Relaxed surfaces of AlCr4B4Co (Pmm2)

Miller indices refer to the conventional cell with roughly a = 2.9 Å, b = 2.9 Å, c = 10.6 Å. A slab's termination, or an adsorbate's site, needn't be the most stable one. Unless it was free, the lattice is the bulk crystal's, which may come from another functional.

A (001) slab (1 Al, 4 B, 1 Co and 4 Cr atoms, net moment 0.2 μB), relaxed in r2SCAN with the first 4 atoms held:
10
Lattice="2.9049 0 0 0 2.9204 0 0 0 23.2355" pbc="T T F"
Cr 0 0 9.977
B 1.452 1.46 10.612
B 0 1.46 11.61
Cr 1.452 0 12.253
Al 0 0 7.219
Co 1.452 1.46 8.436
Cr 0 1.46 13.877
B 1.452 0 14.518
B 0 0 15.526
Cr 1.452 1.46 16.18

A (111) slab (6 Al, 24 B, 6 Co and 24 Cr atoms, net moment 14 μB), relaxed in r2SCAN with the first 20 atoms held:
60
Lattice="4.1191 0 0 2.0486 10.8644 0 0 0 25.4826" pbc="T T F"
B 2.071 7.874 11.184
Cr 4.13 8.438 11.293
B 3.106 3.839 11.454
Cr 1.046 4.469 11.576
Al 2.071 10.119 11.618
Co 2.081 0.559 11.87
Cr 3.106 6.045 11.88
B 5.165 6.692 12.005
Cr 4.141 2.04 12.156
B 2.081 2.664 12.276
B 4.141 7.483 13.207
Cr 2.081 8.047 13.315
B 1.057 3.448 13.476
Cr 3.117 4.079 13.598
Al 4.141 9.728 13.64
Co 0.033 0.168 13.892
Cr 5.176 5.655 13.902
B 3.117 6.302 14.027
Cr 2.092 1.649 14.178
B 4.152 2.273 14.298
B 2.062 8.656 7.116
Cr 4.063 9.326 7.264
B 3.097 4.665 7.401
Al 4.086 0.071 7.486
Cr 5.109 5.291 7.623
B 5.096 7.515 7.758
Co 2.03 1.314 7.869
Cr 3.024 6.847 7.886
B 2.026 3.46 8.037
Cr 4.069 2.816 8.099
B 4.13 8.246 9.138
Cr 2.053 8.863 9.301
B 1.038 4.208 9.404
Cr 3.088 4.858 9.577
Al 4.113 10.528 9.623
Cr 5.148 6.441 9.84
Co 4.124 0.957 9.853
B 3.1 7.079 9.986
Cr 2.068 2.429 10.108
B 4.124 3.049 10.23
B 2.092 7.092 15.225
Cr 4.153 7.655 15.353
B 3.136 3.056 15.519
Cr 1.069 3.685 15.642
Al 2.1 9.341 15.64
Cr 3.134 5.273 15.903
Co 4.158 10.65 15.894
B 5.178 5.938 16.057
Cr 4.177 1.236 16.186
B 2.109 1.889 16.362
B 4.191 6.648 17.4
Cr 2.158 7.309 17.364
Cr 3.198 3.286 17.613
B 1.121 2.628 17.718
Al 4.199 8.944 17.719
Cr 1.111 4.85 17.845
Co 2.138 10.237 17.892
B 3.124 5.474 18.081
Cr 2.14 0.799 18.202
B 4.145 1.476 18.337

A (110) slab (5 Al, 20 B, 5 Co and 20 Cr atoms, net moment 11.5 μB), relaxed in r2SCAN with the first 20 atoms held:
50
Lattice="4.1191 0 0 0 10.6674 0 0 0 23.5479" pbc="T T F"
Al 2.071 0.036 10.229
Co 0.011 1.364 10.229
Cr 2.071 2.872 10.229
B 0.011 3.508 10.229
B 2.071 8.417 10.229
Cr 0.011 8.991 10.229
B 3.106 4.506 11.259
Cr 1.046 5.148 11.259
Cr 3.106 6.753 11.259
B 1.046 7.412 11.259
Al 0.022 0.036 12.289
Co 2.081 1.364 12.289
Cr 0.022 2.872 12.289
B 2.081 3.508 12.289
B 0.022 8.417 12.289
Cr 2.081 8.991 12.289
B 1.057 4.506 13.319
Cr 3.117 5.148 13.319
Cr 1.057 6.753 13.319
B 3.117 7.412 13.319
B 3.107 4.505 7.123
B 1.043 7.408 7.114
Cr 0.99 5.19 7.226
Cr 3.048 6.718 7.227
B 2.021 3.475 7.979
B 4.091 8.405 8.022
Al 4.091 0.058 8.12
Co 2.034 1.349 8.229
Cr 4.068 2.859 8.18
Cr 2.012 9.037 8.169
B 1.041 4.48 9.184
Cr 3.088 5.158 9.217
Cr 1.032 6.75 9.216
B 3.109 7.441 9.198
Al 2.1 0.048 14.323
Co 0.039 1.371 14.331
Cr 2.104 2.854 14.333
Cr 0.042 9.016 14.325
B 0.036 3.527 14.38
B 2.078 8.384 14.363
Cr 1.126 5.14 15.335
Cr 3.188 6.777 15.335
B 3.167 4.531 15.55
B 1.116 7.39 15.582
Co 2.14 1.366 16.363
Cr 0.066 2.818 16.404
B 2.078 3.507 16.395
B 0.041 8.42 16.418
Cr 2.151 9.088 16.398
Al 0.081 0.039 16.481
